Relaxed structures: Fr9Bi2Sb

Biaxial strain was applied to Fr9Bi2Sb in the (010) plane. Positive strain is tensile. The atoms and the rest of the lattice relaxed, so that the only stress is the imposed one.

Fr9Bi2Sb (Immm), -0.75% biaxial strain in the (010) plane, relaxed in HSE06:
{"group": "Immm", "cell": {"a": 6.713, "b": 9.697, "c": 20.156}, "sites": [["Bi", "4j", 0, 0.5, 0.167], ["Fr", "2c", 0, 0, 0.5], ["Fr", "4g", 0, 0.243, 0], ["Fr", "4i", 0, 0, 0.1717], ["Fr", "8l", 0, 0.2536, 0.3362], ["Sb", "2b", 0, 0.5, 0.5]]}

Fr9Bi2Sb (Immm), -0.75% biaxial strain in the (010) plane, relaxed in PBEsol:
{"group": "Immm", "cell": {"a": 6.546, "b": 9.453, "c": 19.644}, "sites": [["Bi", "4j", 0, 0.5, 0.167], ["Fr", "2c", 0, 0, 0.5], ["Fr", "4g", 0, 0.243, 0], ["Fr", "4i", 0, 0, 0.1716], ["Fr", "8l", 0, 0.2536, 0.3362], ["Sb", "2b", 0, 0.5, 0.5]]}

Fr9Bi2Sb (Immm), -0.75% biaxial strain in the (010) plane, relaxed in r2SCAN:
{"group": "Immm", "cell": {"a": 6.698, "b": 9.671, "c": 20.101}, "sites": [["Bi", "4j", 0, 0.5, 0.167], ["Fr", "2c", 0, 0, 0.5], ["Fr", "4g", 0, 0.243, 0], ["Fr", "4i", 0, 0, 0.1716], ["Fr", "8l", 0, 0.2536, 0.3361], ["Sb", "2b", 0, 0.5, 0.5]]}

Fr9Bi2Sb (Immm), -1.5% biaxial strain in the (010) plane, relaxed in HSE06:
{"group": "Immm", "cell": {"a": 6.663, "b": 9.819, "c": 20.004}, "sites": [["Bi", "4j", 0, 0.5, 0.1669], ["Fr", "2c", 0, 0, 0.5], ["Fr", "4g", 0, 0.243, 0], ["Fr", "4i", 0, 0, 0.1716], ["Fr", "8l", 0, 0.2536, 0.3361], ["Sb", "2b", 0, 0.5, 0.5]]}

Fr9Bi2Sb (Immm), -1.5% biaxial strain in the (010) plane, relaxed in PBEsol:
{"group": "Immm", "cell": {"a": 6.497, "b": 9.571, "c": 19.495}, "sites": [["Bi", "4j", 0, 0.5, 0.1669], ["Fr", "2c", 0, 0, 0.5], ["Fr", "4g", 0, 0.243, 0], ["Fr", "4i", 0, 0, 0.1715], ["Fr", "8l", 0, 0.2536, 0.3361], ["Sb", "2b", 0, 0.5, 0.5]]}

Fr9Bi2Sb (Immm), -1.5% biaxial strain in the (010) plane, relaxed in r2SCAN:
{"group": "Immm", "cell": {"a": 6.647, "b": 9.793, "c": 19.949}, "sites": [["Bi", "4j", 0, 0.5, 0.1669], ["Fr", "2c", 0, 0, 0.5], ["Fr", "4g", 0, 0.243, 0], ["Fr", "4i", 0, 0, 0.1715], ["Fr", "8l", 0, 0.2536, 0.3361], ["Sb", "2b", 0, 0.5, 0.5]]}

Fr9Bi2Sb (Immm), -2.25% biaxial strain in the (010) plane, relaxed in HSE06:
{"group": "Immm", "cell": {"a": 6.612, "b": 9.943, "c": 19.852}, "sites": [["Bi", "4j", 0, 0.5, 0.1669], ["Fr", "2c", 0, 0, 0.5], ["Fr", "4g", 0, 0.243, 0], ["Fr", "4i", 0, 0, 0.1715], ["Fr", "8l", 0, 0.2535, 0.336], ["Sb", "2b", 0, 0.5, 0.5]]}

Fr9Bi2Sb (Immm), -2.25% biaxial strain in the (010) plane, relaxed in PBEsol:
{"group": "Immm", "cell": {"a": 6.447, "b": 9.694, "c": 19.347}, "sites": [["Bi", "4j", 0, 0.5, 0.1668], ["Fr", "2c", 0, 0, 0.5], ["Fr", "4g", 0, 0.243, 0], ["Fr", "4i", 0, 0, 0.1714], ["Fr", "8l", 0, 0.2536, 0.336], ["Sb", "2b", 0, 0.5, 0.5]]}

Fr9Bi2Sb (Immm), -2.25% biaxial strain in the (010) plane, relaxed in r2SCAN:
{"group": "Immm", "cell": {"a": 6.596, "b": 9.918, "c": 19.797}, "sites": [["Bi", "4j", 0, 0.5, 0.1668], ["Fr", "2c", 0, 0, 0.5], ["Fr", "4g", 0, 0.243, 0], ["Fr", "4i", 0, 0, 0.1714], ["Fr", "8l", 0, 0.2535, 0.336], ["Sb", "2b", 0, 0.5, 0.5]]}

Fr9Bi2Sb (Immm), -2.25% biaxial strain in the (010) plane, other dimensions held, relaxed in HSE06:
{"group": "Immm", "cell": {"a": 6.612, "b": 9.582, "c": 19.852}, "sites": [["Bi", "4j", 0, 0.5, 0.1669], ["Fr", "2c", 0, 0, 0.5], ["Fr", "4g", 0, 0.2431, 0], ["Fr", "4i", 0, 0, 0.1716], ["Fr", "8l", 0, 0.2535, 0.3361], ["Sb", "2b", 0, 0.5, 0.5]]}

Fr9Bi2Sb (Immm), -2.25% biaxial strain in the (010) plane, other dimensions held, relaxed in PBEsol:
{"group": "Immm", "cell": {"a": 6.447, "b": 9.337, "c": 19.347}, "sites": [["Bi", "4j", 0, 0.5, 0.1669], ["Fr", "2c", 0, 0, 0.5], ["Fr", "4g", 0, 0.2429, 0], ["Fr", "4i", 0, 0, 0.1716], ["Fr", "8l", 0, 0.2537, 0.3361], ["Sb", "2b", 0, 0.5, 0.5]]}

Fr9Bi2Sb (Immm), -2.25% biaxial strain in the (010) plane, other dimensions held, relaxed in r2SCAN:
{"group": "Immm", "cell": {"a": 6.596, "b": 9.553, "c": 19.797}, "sites": [["Bi", "4j", 0, 0.5, 0.1669], ["Fr", "2c", 0, 0, 0.5], ["Fr", "4g", 0, 0.243, 0], ["Fr", "4i", 0, 0, 0.1715], ["Fr", "8l", 0, 0.2536, 0.3361], ["Sb", "2b", 0, 0.5, 0.5]]}
